Relaxed structures from a DFT study of these cases:
- the reaction MoOF3* + H2 → MoHF3(OH)* on amorphous SiO2 with 4.1 OH per nm², carrying the product of O-H* + MoOF4 → O-MoOF3* + HF
- the reaction MoOF3* + H2 → MoHOF2* + HF on amorphous SiO2 with 4.1 OH per nm², carrying the product of O-H* + MoOF4 → O-MoOF3* + HF
- H2 adsorbed on amorphous SiO2 with 4.1 OH per nm², carrying the product of O-H* + MoOF4 → O-MoOF3* + HF

They can include metastable forms and reference structures, such as a clean host or a free molecule. Learned potentials proposed many of the starting structures, and made any amorphous part.

A slab (F3H13MoO61Si29), relaxed in r2SCAN+rVV10 with the first 34 atoms held:
107
Lattice="12.0481 0 0 -0.1842 12.0409 0 0 0 27.5" pbc="T T F"
H 6.495 8.504 6
H 1.397 2.37 6.221
H 5.891 4.253 6.189
H 11.44 11.547 6.236
O 0.269 11.59 6.618
O 0.771 2.226 6.933
O 8.161 3.645 7.092
H 10.634 4.226 7.212
Si 6.606 3.958 7.436
Si 6.571 8.685 7.449
Si 0.771 0.764 7.654
O 7.192 10.182 7.744
H 2.94 4.14 7.884
Si 9.444 3.98 8.027
O 5.941 2.668 8.148
O 7.549 7.546 8.092
O 5.076 8.57 8.086
O 2.237 0.405 8.21
O 6.488 5.182 8.481
O 9.145 0.083 8.704
O 11.695 0.874 8.784
O 9.067 5.368 8.81
O 3.884 10.753 8.875
O 9.703 2.679 8.951
Si 7.654 6.183 8.968
Si 7.948 10.878 9
Si 3.326 0.06 9.346
Si 10.2 1.178 9.301
Si 4.285 9.267 9.312
O 8.806 9.659 9.647
O 2.968 8.441 9.835
O 6.863 11.426 10.101
O 5.329 9.28 10.562
O 2.308 11.819 10.685
Si 2.997 4.29 9.331
O 2.981 5.885 9.459
O 4.476 1.165 9.665
Si 5.361 2.524 9.676
O 4.376 3.753 9.985
O 1.797 3.563 10.149
O 7.313 6.448 10.522
Si 2.845 7.017 10.574
O 10.306 1.072 10.905
O 6.501 2.651 10.859
Si 9.227 9.49 11.206
O 1.41 6.788 11.293
O 10.72 9.995 11.467
O 11.729 3.22 11.566
O 4.151 7.012 11.553
Si 1.3 3.286 11.673
O 9.01 7.984 11.715
Si 7.096 11.46 11.705
O 9.033 3.157 11.798
Si 10.443 2.325 11.933
Si 7.655 7.122 11.94
Si 4.95 8.395 11.905
Si 7.595 2.437 12.043
O 7.866 0.857 12.105
O 8.231 10.398 12.097
Si 2.025 0.27 12.151
O 1.972 1.902 12.226
O 0.345 11.781 12.371
O 6.406 8.017 12.488
O 1.69 4.555 12.626
O 5.857 11.193 12.707
Si 1.165 6.099 12.751
O 3.924 9.22 12.833
Si 11.473 10.537 12.792
O 7.956 6.055 13.101
O 11.694 6.127 13.327
O 0.279 9.272 13.301
O 2.772 11.595 13.274
O 10.678 1.773 13.42
O 7.218 2.765 13.623
O 1.959 7.125 13.741
O 10.425 11.153 13.887
Si 3.337 10.227 13.961
Si 1.15 8.407 14.372
Si 5.938 11.168 14.355
Si 10.353 0.609 14.494
H 7.615 4.253 14.624
H 8.036 10.425 14.599
Si 8.202 6.357 14.689
O 8.773 0.798 14.827
O 6.207 0.655 14.855
Si 7.428 1.686 14.871
Si 11.274 6.443 14.901
O 9.714 6.845 14.922
O 2.254 9.463 14.892
O 7.14 10.206 14.881
O 4.565 10.591 14.933
H 7.15 8.305 15.242
O 7.972 4.851 15.309
O 7.146 7.344 15.364
O 0.092 7.745 15.397
O 11.269 0.737 15.806
O 11.65 5.195 15.829
H 10.999 4.535 16.102
H 11.14 1.523 16.347
O 7.38 2.502 16.266
F 9.851 3.23 16.537
Mo 8.183 3.789 17.363
F 9.114 5.364 17.645
F 6.602 4.655 17.698
O 8.383 2.974 18.793
H 6.944 7.608 22.677
H 7.53 7.251 22.956

A slab (F3H13MoO61Si29), relaxed in r2SCAN+rVV10 with the first 34 atoms held:
107
Lattice="12.0481 0 0 -0.1842 12.0409 0 0 0 27.5" pbc="T T F"
H 6.495 8.504 6
H 1.397 2.37 6.221
H 5.891 4.253 6.189
H 11.44 11.547 6.236
O 0.269 11.59 6.618
O 0.771 2.226 6.933
O 8.161 3.645 7.092
H 10.634 4.226 7.212
Si 6.606 3.958 7.436
Si 6.571 8.685 7.449
Si 0.771 0.764 7.654
O 7.192 10.182 7.744
H 2.94 4.14 7.884
Si 9.444 3.98 8.027
O 5.941 2.668 8.148
O 7.549 7.546 8.092
O 5.076 8.57 8.086
O 2.237 0.405 8.21
O 6.488 5.182 8.481
O 9.145 0.083 8.704
O 11.695 0.874 8.784
O 9.067 5.368 8.81
O 3.884 10.753 8.875
O 9.703 2.679 8.951
Si 7.654 6.183 8.968
Si 7.948 10.878 9
Si 3.326 0.06 9.346
Si 10.2 1.178 9.301
Si 4.285 9.267 9.312
O 8.806 9.659 9.647
O 2.968 8.441 9.835
O 6.863 11.426 10.101
O 5.329 9.28 10.562
O 2.308 11.819 10.685
Si 2.997 4.29 9.331
O 2.98 5.885 9.458
O 4.475 1.166 9.664
Si 5.361 2.524 9.676
O 4.376 3.755 9.985
O 1.797 3.562 10.149
O 7.313 6.448 10.522
Si 2.844 7.017 10.574
O 10.306 1.073 10.905
O 6.501 2.652 10.859
Si 9.228 9.491 11.206
O 1.411 6.788 11.294
O 4.152 7.011 11.55
O 10.72 9.996 11.469
O 11.73 3.22 11.566
Si 1.301 3.286 11.673
O 9.011 7.984 11.714
Si 7.096 11.46 11.706
O 9.033 3.158 11.797
Si 10.443 2.326 11.933
Si 7.657 7.122 11.939
Si 4.951 8.394 11.905
Si 7.595 2.437 12.042
O 7.867 0.857 12.104
O 8.232 10.398 12.097
Si 2.026 0.269 12.152
O 1.972 1.902 12.226
O 0.346 11.781 12.373
O 6.407 8.015 12.488
O 1.694 4.555 12.626
O 5.857 11.193 12.708
Si 1.166 6.098 12.752
O 3.924 9.218 12.833
Si 11.473 10.537 12.794
O 7.963 6.056 13.099
O 11.697 6.124 13.331
O 0.277 9.271 13.304
O 2.773 11.594 13.274
O 10.676 1.775 13.42
O 7.22 2.765 13.622
O 1.96 7.126 13.74
H 4.842 5.17 13.751
O 10.425 11.155 13.889
Si 3.338 10.226 13.961
Si 1.151 8.406 14.373
Si 5.939 11.168 14.356
Si 10.353 0.612 14.495
H 4.991 5.23 14.478
H 7.603 4.26 14.625
H 8.038 10.434 14.619
Si 8.204 6.359 14.687
O 8.772 0.799 14.828
O 6.207 0.655 14.855
Si 7.426 1.688 14.87
Si 11.275 6.441 14.904
O 9.716 6.845 14.924
O 2.253 9.464 14.892
O 7.14 10.206 14.884
O 4.565 10.59 14.933
H 7.15 8.307 15.238
O 7.973 4.852 15.308
O 7.148 7.345 15.363
O 0.093 7.743 15.399
O 11.268 0.742 15.807
O 11.647 5.193 15.834
H 10.992 4.54 16.114
O 7.375 2.505 16.264
H 11.134 1.525 16.352
F 9.844 3.236 16.561
Mo 8.166 3.794 17.365
F 6.578 4.663 17.676
F 9.091 5.372 17.654
O 8.353 2.988 18.802

A slab (F2H12MoO61Si29), relaxed in r2SCAN+rVV10 with the first 34 atoms held:
105
Lattice="12.0481 0 0 -0.1842 12.0409 0 0 0 27.5" pbc="T T F"
H 6.495 8.504 6
H 1.397 2.37 6.221
H 5.891 4.253 6.189
H 11.44 11.547 6.236
O 0.269 11.59 6.618
O 0.771 2.226 6.933
O 8.161 3.645 7.092
H 10.634 4.226 7.212
Si 6.606 3.958 7.436
Si 6.571 8.685 7.449
Si 0.771 0.764 7.654
O 7.192 10.182 7.744
H 2.94 4.14 7.884
Si 9.444 3.98 8.027
O 5.941 2.668 8.148
O 7.549 7.546 8.092
O 5.076 8.57 8.086
O 2.237 0.405 8.21
O 6.488 5.182 8.481
O 9.145 0.083 8.704
O 11.695 0.874 8.784
O 9.067 5.368 8.81
O 3.884 10.753 8.875
O 9.703 2.679 8.951
Si 7.654 6.183 8.968
Si 7.948 10.878 9
Si 3.326 0.06 9.346
Si 10.2 1.178 9.301
Si 4.285 9.267 9.312
O 8.806 9.659 9.647
O 2.968 8.441 9.835
O 6.863 11.426 10.101
O 5.329 9.28 10.562
O 2.308 11.819 10.685
Si 2.996 4.291 9.331
O 2.982 5.887 9.459
O 4.476 1.165 9.664
Si 5.36 2.524 9.676
O 4.374 3.753 9.984
O 1.795 3.569 10.152
O 7.309 6.452 10.52
Si 2.845 7.018 10.576
O 10.305 1.073 10.905
O 6.499 2.649 10.86
Si 9.229 9.49 11.205
O 1.412 6.789 11.297
O 10.72 9.999 11.469
O 11.727 3.22 11.569
O 4.152 7.012 11.553
Si 1.298 3.29 11.675
O 9.011 7.984 11.711
Si 7.096 11.456 11.706
O 9.029 3.156 11.801
Si 10.441 2.325 11.935
Si 7.656 7.122 11.938
Si 4.952 8.395 11.906
Si 7.592 2.433 12.043
O 7.864 0.853 12.105
O 8.233 10.397 12.098
Si 2.027 0.274 12.15
O 1.973 1.906 12.225
O 0.346 11.787 12.372
O 6.407 8.014 12.492
O 1.687 4.557 12.631
O 5.86 11.182 12.708
Si 1.166 6.103 12.758
O 3.923 9.222 12.831
Si 11.475 10.541 12.793
O 7.964 6.045 13.085
O 11.698 6.135 13.338
O 0.286 9.276 13.294
O 2.777 11.601 13.272
O 10.672 1.773 13.421
O 7.215 2.759 13.625
O 1.964 7.131 13.744
O 10.43 11.155 13.892
Si 3.341 10.232 13.958
Si 1.157 8.416 14.37
Si 5.943 11.152 14.357
Si 10.35 0.611 14.499
H 7.816 4.184 14.565
H 8.03 10.368 14.585
Si 8.246 6.315 14.672
O 8.769 0.799 14.83
O 6.205 0.642 14.853
Si 7.418 1.679 14.871
Si 11.265 6.48 14.903
O 9.715 6.93 14.885
O 2.257 9.473 14.891
O 7.133 10.18 14.886
O 4.566 10.586 14.935
O 8.205 4.775 15.239
H 7.104 8.165 15.312
O 7.127 7.201 15.393
O 0.101 7.766 15.402
O 11.261 0.753 15.813
O 11.601 5.245 15.86
H 10.965 4.56 16.108
H 11.127 1.544 16.347
O 7.388 2.482 16.278
F 9.93 3.263 16.686
H 6.727 4.671 17.234
Mo 8.165 3.773 17.377
F 8.908 5.429 17.741
O 7.874 3.179 18.9

A slab (F3H13MoO61Si29), relaxed in r2SCAN+rVV10 with the first 34 atoms held:
107
Lattice="12.0481 0 0 -0.1842 12.0409 0 0 0 27.5" pbc="T T F"
H 6.495 8.504 6
H 1.397 2.37 6.221
H 5.891 4.253 6.189
H 11.44 11.547 6.236
O 0.269 11.59 6.618
O 0.771 2.226 6.933
O 8.161 3.645 7.092
H 10.634 4.226 7.212
Si 6.606 3.958 7.436
Si 6.571 8.685 7.449
Si 0.771 0.764 7.654
O 7.192 10.182 7.744
H 2.94 4.14 7.884
Si 9.444 3.98 8.027
O 5.941 2.668 8.148
O 7.549 7.546 8.092
O 5.076 8.57 8.086
O 2.237 0.405 8.21
O 6.488 5.182 8.481
O 9.145 0.083 8.704
O 11.695 0.874 8.784
O 9.067 5.368 8.81
O 3.884 10.753 8.875
O 9.703 2.679 8.951
Si 7.654 6.183 8.968
Si 7.948 10.878 9
Si 3.326 0.06 9.346
Si 10.2 1.178 9.301
Si 4.285 9.267 9.312
O 8.806 9.659 9.647
O 2.968 8.441 9.835
O 6.863 11.426 10.101
O 5.329 9.28 10.562
O 2.308 11.819 10.685
Si 2.997 4.29 9.331
O 2.982 5.885 9.459
O 4.476 1.165 9.665
Si 5.361 2.524 9.676
O 4.376 3.753 9.985
O 1.797 3.564 10.149
O 7.313 6.448 10.522
Si 2.845 7.017 10.574
O 10.306 1.072 10.905
O 6.501 2.651 10.86
Si 9.228 9.49 11.206
O 1.411 6.788 11.293
O 10.72 9.995 11.466
O 11.729 3.219 11.566
O 4.151 7.012 11.553
Si 1.3 3.286 11.673
O 9.01 7.984 11.715
Si 7.096 11.46 11.706
O 9.033 3.157 11.797
Si 10.443 2.324 11.933
Si 7.655 7.123 11.94
Si 4.95 8.395 11.905
Si 7.595 2.437 12.043
O 7.866 0.857 12.105
O 8.232 10.399 12.097
Si 2.025 0.27 12.151
O 1.972 1.902 12.226
O 0.345 11.782 12.37
O 6.406 8.017 12.488
O 1.69 4.554 12.627
O 5.858 11.192 12.708
Si 1.165 6.098 12.752
O 3.924 9.22 12.834
Si 11.474 10.536 12.791
O 7.956 6.055 13.1
O 11.694 6.128 13.327
O 0.281 9.272 13.298
O 2.772 11.595 13.274
O 10.677 1.772 13.42
O 7.22 2.765 13.624
O 1.959 7.124 13.741
O 10.426 11.152 13.886
Si 3.337 10.228 13.96
Si 1.15 8.407 14.371
Si 5.938 11.168 14.356
Si 10.354 0.608 14.494
H 7.612 4.253 14.622
H 8.037 10.435 14.616
Si 8.201 6.357 14.688
O 8.773 0.793 14.827
O 6.208 0.656 14.855
Si 7.43 1.685 14.871
Si 11.274 6.444 14.9
O 9.713 6.843 14.923
O 2.254 9.463 14.892
O 7.139 10.207 14.884
O 4.564 10.592 14.933
H 7.151 8.305 15.242
O 7.968 4.85 15.308
O 7.145 7.344 15.364
O 0.09 7.748 15.395
O 11.272 0.734 15.805
O 11.653 5.198 15.831
H 11.003 4.534 16.097
H 11.147 1.521 16.345
O 7.384 2.5 16.266
F 9.855 3.233 16.524
Mo 8.19 3.789 17.358
F 9.118 5.367 17.636
F 6.608 4.65 17.705
O 8.401 2.975 18.787
H 2.391 2.295 20.27
H 2.099 2.953 20.443

A slab (F3H13MoO61Si29), relaxed in r2SCAN+rVV10 with the first 34 atoms held:
107
Lattice="12.0481 0 0 -0.1842 12.0409 0 0 0 27.5" pbc="T T F"
H 6.495 8.504 6
H 1.397 2.37 6.221
H 5.891 4.253 6.189
H 11.44 11.547 6.236
O 0.269 11.59 6.618
O 0.771 2.226 6.933
O 8.161 3.645 7.092
H 10.634 4.226 7.212
Si 6.606 3.958 7.436
Si 6.571 8.685 7.449
Si 0.771 0.764 7.654
O 7.192 10.182 7.744
H 2.94 4.14 7.884
Si 9.444 3.98 8.027
O 5.941 2.668 8.148
O 7.549 7.546 8.092
O 5.076 8.57 8.086
O 2.237 0.405 8.21
O 6.488 5.182 8.481
O 9.145 0.083 8.704
O 11.695 0.874 8.784
O 9.067 5.368 8.81
O 3.884 10.753 8.875
O 9.703 2.679 8.951
Si 7.654 6.183 8.968
Si 7.948 10.878 9
Si 3.326 0.06 9.346
Si 10.2 1.178 9.301
Si 4.285 9.267 9.312
O 8.806 9.659 9.647
O 2.968 8.441 9.835
O 6.863 11.426 10.101
O 5.329 9.28 10.562
O 2.308 11.819 10.685
Si 2.997 4.29 9.331
O 2.982 5.886 9.459
O 4.476 1.165 9.665
Si 5.361 2.524 9.676
O 4.376 3.753 9.985
O 1.797 3.564 10.149
O 7.314 6.448 10.523
Si 2.845 7.017 10.574
O 10.305 1.072 10.905
O 6.501 2.652 10.859
Si 9.227 9.49 11.206
O 1.411 6.788 11.293
O 10.72 9.995 11.466
O 11.729 3.219 11.565
O 4.151 7.012 11.553
Si 1.3 3.286 11.673
O 9.01 7.984 11.716
Si 7.096 11.46 11.706
O 9.033 3.157 11.797
Si 10.443 2.325 11.933
Si 7.655 7.122 11.94
Si 4.95 8.395 11.905
Si 7.595 2.438 12.042
O 7.866 0.857 12.104
O 8.232 10.399 12.097
Si 2.025 0.27 12.15
O 1.973 1.903 12.226
O 0.343 11.784 12.368
O 6.406 8.017 12.488
O 1.689 4.555 12.627
O 5.858 11.193 12.708
Si 1.164 6.099 12.751
O 3.924 9.22 12.833
Si 11.474 10.537 12.79
O 7.955 6.055 13.102
O 11.693 6.129 13.325
O 0.284 9.274 13.296
O 2.77 11.595 13.274
O 10.677 1.773 13.42
O 7.22 2.765 13.624
O 1.958 7.124 13.742
O 10.428 11.152 13.887
Si 3.337 10.228 13.96
Si 1.151 8.408 14.37
Si 5.937 11.169 14.356
Si 10.354 0.608 14.493
H 7.607 4.255 14.629
H 8.036 10.439 14.626
Si 8.199 6.358 14.69
O 8.772 0.792 14.824
O 6.207 0.657 14.856
Si 7.43 1.685 14.869
Si 11.274 6.445 14.899
O 9.713 6.84 14.924
O 2.255 9.462 14.892
O 7.137 10.207 14.886
O 4.564 10.592 14.933
H 7.151 8.31 15.238
O 7.962 4.854 15.314
O 7.147 7.349 15.363
O 0.088 7.751 15.393
O 11.268 0.738 15.806
O 11.658 5.201 15.831
H 11.011 4.532 16.091
H 11.141 1.527 16.343
O 7.387 2.5 16.266
F 9.858 3.233 16.516
Mo 8.195 3.783 17.362
F 9.125 5.359 17.643
F 6.616 4.643 17.72
O 8.413 2.96 18.784
H 2.906 5.941 20.609
H 3.246 5.58 21.16

A slab (F3H11MoO61Si29), relaxed in r2SCAN+rVV10 with the first 34 atoms held:
105
Lattice="12.0481 0 0 -0.1842 12.0409 0 0 0 27.5" pbc="T T F"
H 6.495 8.504 6
H 1.397 2.37 6.221
H 5.891 4.253 6.189
H 11.44 11.547 6.236
O 0.269 11.59 6.618
O 0.771 2.226 6.933
O 8.161 3.645 7.092
H 10.634 4.226 7.212
Si 6.606 3.958 7.436
Si 6.571 8.685 7.449
Si 0.771 0.764 7.654
O 7.192 10.182 7.744
H 2.94 4.14 7.884
Si 9.444 3.98 8.027
O 5.941 2.668 8.148
O 7.549 7.546 8.092
O 5.076 8.57 8.086
O 2.237 0.405 8.21
O 6.488 5.182 8.481
O 9.145 0.083 8.704
O 11.695 0.874 8.784
O 9.067 5.368 8.81
O 3.884 10.753 8.875
O 9.703 2.679 8.951
Si 7.654 6.183 8.968
Si 7.948 10.878 9
Si 3.326 0.06 9.346
Si 10.2 1.178 9.301
Si 4.285 9.267 9.312
O 8.806 9.659 9.647
O 2.968 8.441 9.835
O 6.863 11.426 10.101
O 5.329 9.28 10.562
O 2.308 11.819 10.685
Si 2.997 4.29 9.331
O 2.982 5.885 9.459
O 4.476 1.165 9.665
Si 5.361 2.524 9.676
O 4.376 3.753 9.985
O 1.797 3.563 10.149
O 7.314 6.448 10.522
Si 2.845 7.017 10.574
O 10.306 1.072 10.905
O 6.502 2.651 10.859
Si 9.227 9.49 11.206
O 1.411 6.788 11.293
O 10.719 9.995 11.467
O 11.729 3.22 11.566
O 4.151 7.012 11.553
Si 1.3 3.286 11.673
O 9.01 7.984 11.715
Si 7.096 11.46 11.705
O 9.033 3.157 11.798
Si 10.443 2.325 11.933
Si 7.655 7.122 11.94
Si 4.95 8.395 11.905
Si 7.595 2.437 12.043
O 7.866 0.857 12.105
O 8.231 10.398 12.097
Si 2.025 0.27 12.151
O 1.972 1.902 12.226
O 0.345 11.781 12.371
O 6.406 8.016 12.488
O 1.69 4.554 12.626
O 5.857 11.193 12.707
Si 1.165 6.099 12.751
O 3.924 9.22 12.834
Si 11.473 10.536 12.792
O 7.956 6.055 13.101
O 11.694 6.127 13.327
O 0.279 9.271 13.3
O 2.772 11.595 13.274
O 10.678 1.772 13.42
O 7.218 2.766 13.623
O 1.959 7.125 13.741
O 10.425 11.153 13.887
Si 3.338 10.227 13.961
Si 1.15 8.407 14.371
Si 5.938 11.169 14.355
Si 10.353 0.609 14.494
H 7.613 4.255 14.624
H 8.036 10.428 14.604
Si 8.202 6.358 14.689
O 8.772 0.797 14.827
O 6.208 0.656 14.856
Si 7.428 1.687 14.87
Si 11.274 6.443 14.901
O 9.714 6.844 14.923
O 2.254 9.463 14.892
O 7.139 10.206 14.882
O 4.565 10.591 14.933
H 7.151 8.307 15.24
O 7.97 4.852 15.31
O 7.146 7.346 15.363
O 0.092 7.745 15.397
O 11.27 0.737 15.806
O 11.651 5.195 15.829
H 11 4.535 16.101
H 11.14 1.522 16.348
O 7.381 2.502 16.266
F 9.852 3.23 16.532
Mo 8.185 3.788 17.362
F 9.116 5.364 17.644
F 6.605 4.653 17.705
O 8.389 2.972 18.791
